Relaxed structures from a DFT study of these cases:
- solid Rh(C5H6ClO2)3 (C5H6ClO2 has SMILES CC(=O)C(Cl)=C(C)[O-]); molecular crystal, 2 formula units per primitive cell, hypothetical packing copied from the Fe analogue
- gaseous Rh(C5H6ClO2)3 (C5H6ClO2 has SMILES CC(=O)C(Cl)=C(C)[O-]); 2 formula units per primitive cell, hypothetical packing copied from the Fe analogue

They can include metastable forms, forms that only their symmetry keeps from distorting, and reference structures, such as a clean host or a free molecule. Many lattices were held, and may come from another functional.

The crystal (Rh(C5H6ClO2)3), relaxed in rev-vdW-DF2 with the lattice free:
{"group": "C2/c", "cell": {"a": 15.748, "b": 9.324, "c": 12.611, "beta": 100.17}, "sites": [["C", "4e", 0, 0.367, 0.75], ["C", "8f", 0.033, 0.4334, 0.8494], ["C", "8f", 0.062, 0.3445, 0.948], ["C", "8f", 0.1168, 0.1099, 0.4029], ["C", "8f", 0.1329, 0.0259, 0.5063], ["C", "8f", 0.1827, 0.228, 0.2554], ["C", "8f", 0.1865, 0.1515, 0.3527], ["C", "8f", 0.2384, 0.2568, 0.7958], ["Cl", "4e", 0, 0.1782, 0.75], ["Cl", "8f", 0.21, 0.3982, 0.5813], ["H", "8f", 0.0091, 0.2761, 0.9656], ["H", "8f", 0.0718, 0.0098, 0.028], ["H", "8f", 0.0838, 0.4133, 0.0177], ["H", "8f", 0.1146, 0.272, 0.9357], ["H", "8f", 0.1673, 0.0951, 0.571], ["H", "8f", 0.175, 0.0669, 0.0008], ["H", "8f", 0.1898, 0.1867, 0.7476], ["H", "8f", 0.207, 0.3617, 0.8011], ["H", "8f", 0.2423, 0.2908, 0.124], ["O", "8f", 0.037, 0.1393, 0.3665], ["O", "8f", 0.0414, 0.43, 0.3641], ["O", "8f", 0.1146, 0.2888, 0.2028], ["Rh", "4e", 0, 0.2851, 0.25]]}

A free molecule (15 C, 3 Cl, 18 H, 6 O and 1 Rh atoms), relaxed in rev-vdW-DF2:
43
pbc="F F F"
H -1.568 -1.821 4.286
H -1.606 -2.906 2.853
H -3.048 -1.943 3.33
H -1.409 3.777 1.705
H -1.417 3.233 3.42
H -2.898 3.112 2.463
H 2.458 3.529 -2.378
H 1.376 2.466 -3.345
H 3.127 2.093 -3.162
H 3.456 0.148 2.682
H 4.699 0.343 1.398
H 4.03 1.778 2.181
H -3.837 -0.038 -2.107
H -3.899 -1.816 -2.378
H -3.222 -0.769 -3.63
H 2.02 -3.447 -1.789
H 1.208 -3.346 -3.391
H 0.531 -4.392 -2.139
Cl -2.724 0.787 4.118
Cl 4.366 2.362 -0.598
Cl -1.642 -3.149 -3.519
O -0.776 -1.235 1.36
O -0.694 1.66 0.861
O 0.726 1.14 -1.466
O 1.628 0.134 1.143
O -1.711 -0.11 -1.019
O 0.825 -1.589 -0.879
C -1.766 0.51 2.669
C 2.83 1.531 -0.388
C -1.064 -2.041 -2.281
C -1.464 -0.838 2.372
C -1.39 1.663 1.943
C 1.898 1.671 -1.442
C 2.677 0.804 0.815
C -1.956 -1.012 -1.903
C 0.236 -2.288 -1.785
C -1.95 -1.949 3.262
C -1.801 3.033 2.408
C 2.231 2.489 -2.659
C 3.78 0.763 1.835
C -3.314 -0.898 -2.541
C 1.053 -3.438 -2.305
Rh 0 0 0
